Relaxed structures from a DFT study of these cases:
- Zn in place of one Si atom in the top plane of the Ru/Si-terminated CsCl-type RuSi(110) surface
- Zn in place of one Si atom 2.1 Å below the Ru/Si-terminated CsCl-type RuSi(110) surface
- Zn in place of one Si atom 4.2 Å below the Ru/Si-terminated CsCl-type RuSi(110) surface

They can include metastable forms, forms that only their symmetry keeps from distorting, and reference structures, such as a clean host or a free molecule. Many lattices were held, and may come from another functional. Learned potentials proposed many of the starting structures, and made any amorphous part.

A slab (36 Ru, 35 Si and 1 Zn atoms), relaxed in rev-vdW-DF2 with the first 24 atoms held:
72
Lattice="8.7915 0 0 -2.9305 8.2887 0 0 0 23.9" pbc="T T F"
Ru 4.396 0 5.5
Si 1.954 0.691 5.5
Ru -0.488 1.381 5.5
Si 5.861 2.072 5.5
Ru 3.419 2.763 5.5
Si 0.977 3.454 5.5
Ru -1.465 4.144 5.5
Si 4.884 4.835 5.5
Ru 2.442 5.526 5.5
Si 0 6.216 5.5
Ru -2.442 6.907 5.5
Si 3.907 7.598 5.5
Si 0 0 7.572
Ru 6.349 0.691 7.572
Si 3.907 1.381 7.572
Ru 1.465 2.072 7.572
Si -0.977 2.763 7.572
Ru 5.373 3.454 7.572
Si 2.93 4.144 7.572
Ru 0.488 4.835 7.572
Si -1.954 5.526 7.572
Ru 4.396 6.216 7.572
Si 1.954 6.907 7.572
Ru -0.489 7.598 7.572
Ru 4.396 0 9.62
Si 1.955 0.691 9.648
Ru -0.481 1.384 9.625
Si 5.865 2.073 9.648
Ru 3.418 2.762 9.621
Si 0.976 3.452 9.649
Ru -1.465 4.145 9.618
Si 4.885 4.837 9.649
Ru 2.442 5.527 9.621
Si -0.004 6.216 9.648
Ru 6.341 6.906 9.625
Si 3.906 7.598 9.648
Si 0 0 11.72
Ru 6.354 0.69 11.681
Si 3.91 1.383 11.725
Ru 1.48 2.074 11.7
Si -0.973 2.755 11.74
Ru 5.376 3.457 11.679
Si 2.931 4.144 11.721
Ru 0.485 4.832 11.679
Si -1.957 5.533 11.74
Ru 4.381 6.215 11.7
Si 1.952 6.905 11.725
Ru -0.493 7.599 11.681
Ru -0.492 1.397 13.706
Ru 3.449 2.773 13.72
Ru -1.465 4.143 13.712
Ru 2.413 5.513 13.72
Ru 6.354 6.89 13.707
Ru 1.466 8.288 13.69
Si 5.865 2.075 13.83
Si 0.974 3.457 13.831
Si 4.887 4.831 13.831
Si -0.004 6.213 13.83
Si 1.937 0.682 13.87
Si 3.924 7.607 13.869
Ru 6.275 0.69 15.766
Ru 1.528 2.123 15.763
Ru 5.419 3.474 15.774
Ru 0.442 4.815 15.773
Ru 4.333 6.166 15.762
Ru -0.414 7.598 15.766
Si 3.93 1.415 15.917
Si 7.839 2.676 15.92
Si 2.931 4.144 15.939
Si -1.978 5.613 15.92
Si 1.931 6.872 15.917
Zn 0 0 16.293

A slab (36 Ru, 35 Si and 1 Zn atoms), relaxed in rev-vdW-DF2 with the first 24 atoms held:
72
Lattice="8.7915 0 0 -2.9305 8.2887 0 0 0 23.9" pbc="T T F"
Ru 4.396 0 5.5
Si 1.954 0.691 5.5
Ru -0.488 1.381 5.5
Si 5.861 2.072 5.5
Ru 3.419 2.763 5.5
Si 0.977 3.454 5.5
Ru -1.465 4.144 5.5
Si 4.884 4.835 5.5
Ru 2.442 5.526 5.5
Si 0 6.216 5.5
Ru -2.442 6.907 5.5
Si 3.907 7.598 5.5
Si 0 0 7.572
Ru 6.349 0.691 7.572
Si 3.907 1.381 7.572
Ru 1.465 2.072 7.572
Si -0.977 2.763 7.572
Ru 5.373 3.454 7.572
Si 2.93 4.144 7.572
Ru 0.488 4.835 7.572
Si -1.954 5.526 7.572
Ru 4.396 6.216 7.572
Si 1.954 6.907 7.572
Ru -0.489 7.598 7.572
Ru 4.394 0.002 9.618
Si 1.954 0.691 9.647
Ru -0.487 1.381 9.617
Si 5.859 2.069 9.649
Ru 3.424 2.764 9.623
Ru -1.465 4.145 9.619
Si 4.884 4.836 9.647
Ru 2.442 5.527 9.619
Ru 6.343 6.908 9.623
Si 3.909 7.602 9.649
Si 0.978 3.454 9.652
Si -0.001 6.217 9.652
Ru 6.349 0.692 11.669
Ru 1.458 2.101 11.664
Si 7.81 2.767 11.723
Ru 5.38 3.455 11.684
Si 2.932 4.153 11.724
Ru 0.488 4.836 11.691
Si 6.837 5.516 11.724
Ru 4.388 6.217 11.685
Si 1.959 6.902 11.723
Ru -0.481 7.57 11.663
Si 0.019 0.009 11.756
Si 3.89 1.372 11.756
Ru 8.241 1.392 13.735
Ru 3.462 2.81 13.732
Ru -1.451 4.149 13.729
Ru 2.428 5.517 13.729
Ru 6.308 6.856 13.733
Ru 1.529 8.274 13.734
Zn 1.954 0.69 13.797
Si 5.874 2.077 13.847
Si 0.99 3.417 13.846
Si 4.884 4.834 13.841
Si -0.013 6.252 13.845
Si 3.895 7.592 13.847
Ru 6.35 0.691 15.804
Ru 1.456 2.114 15.824
Ru 5.388 3.458 15.787
Ru 0.487 4.836 15.768
Ru 4.379 6.213 15.787
Ru -0.479 7.556 15.824
Si 0.028 0.012 15.883
Si 3.88 1.369 15.883
Si 2.933 4.15 15.942
Si 6.834 5.521 15.943
Si -0.976 2.766 15.954
Si 1.953 6.905 15.954

A slab (36 Ru, 35 Si and 1 Zn atoms), relaxed in rev-vdW-DF2 with the first 24 atoms held:
72
Lattice="8.7915 0 0 -2.9305 8.2887 0 0 0 23.9" pbc="T T F"
Ru 4.396 0 5.5
Si 1.954 0.691 5.5
Ru -0.488 1.381 5.5
Si 5.861 2.072 5.5
Ru 3.419 2.763 5.5
Si 0.977 3.454 5.5
Ru -1.465 4.144 5.5
Si 4.884 4.835 5.5
Ru 2.442 5.526 5.5
Si 0 6.216 5.5
Ru -2.442 6.907 5.5
Si 3.907 7.598 5.5
Si 0 0 7.572
Ru 6.349 0.691 7.572
Si 3.907 1.381 7.572
Ru 1.465 2.072 7.572
Si -0.977 2.763 7.572
Ru 5.373 3.454 7.572
Si 2.93 4.144 7.572
Ru 0.488 4.835 7.572
Si -1.954 5.526 7.572
Ru 4.396 6.216 7.572
Si 1.954 6.907 7.572
Ru -0.489 7.598 7.572
Ru 4.396 0 9.628
Si 1.952 0.688 9.649
Ru -0.487 1.385 9.614
Si 5.862 2.071 9.647
Ru 3.426 2.733 9.588
Ru -1.465 4.145 9.612
Ru 2.435 5.557 9.588
Si -0.001 6.218 9.647
Ru 6.349 6.904 9.614
Si 3.909 7.602 9.649
Si 0.998 3.463 9.678
Si 4.863 4.826 9.678
Si 0 0 11.728
Ru 6.348 0.689 11.684
Si 3.894 1.415 11.725
Ru 1.425 2.028 11.71
Si 7.803 2.76 11.731
Ru 5.426 3.44 11.703
Zn 2.931 4.144 11.709
Ru 0.437 4.85 11.703
Si -1.941 5.529 11.731
Ru 4.436 6.261 11.71
Si 1.968 6.874 11.725
Ru -0.487 7.601 11.684
Ru 4.396 -0.001 13.696
Ru 8.277 1.374 13.744
Ru -2.415 6.916 13.743
Si 1.951 0.686 13.835
Si 5.86 2.071 13.839
Ru 3.429 2.722 13.791
Si 0.999 3.465 13.813
Ru -1.464 4.145 13.75
Si 4.863 4.824 13.812
Ru 2.434 5.565 13.791
Si 0.002 6.218 13.839
Si 3.911 7.603 13.835
Ru 6.316 0.679 15.776
Ru 1.425 2.067 15.769
Ru 5.382 3.467 15.779
Ru 0.481 4.823 15.78
Ru 4.437 6.222 15.769
Ru -0.455 7.611 15.776
Si 0 0 15.936
Si 3.89 1.42 15.905
Si 7.8 2.758 15.931
Si 2.931 4.144 15.941
Si -1.938 5.531 15.931
Si 1.972 6.87 15.904
